Relaxed crystal structures

Ti3GaC (Cmcm), relaxed in PBEsol:
{"group": "Cmcm", "cell": {"a": 3.109, "b": 10.576, "c": 8.364}, "sites": [["Ti", "4c", 0, 0.0387, 0.25], ["Ti", "8f", 0, 0.372, 0.0403], ["Ga", "4c", 0, 0.7492, 0.25], ["C", "4a", 0, 0, 0]]}
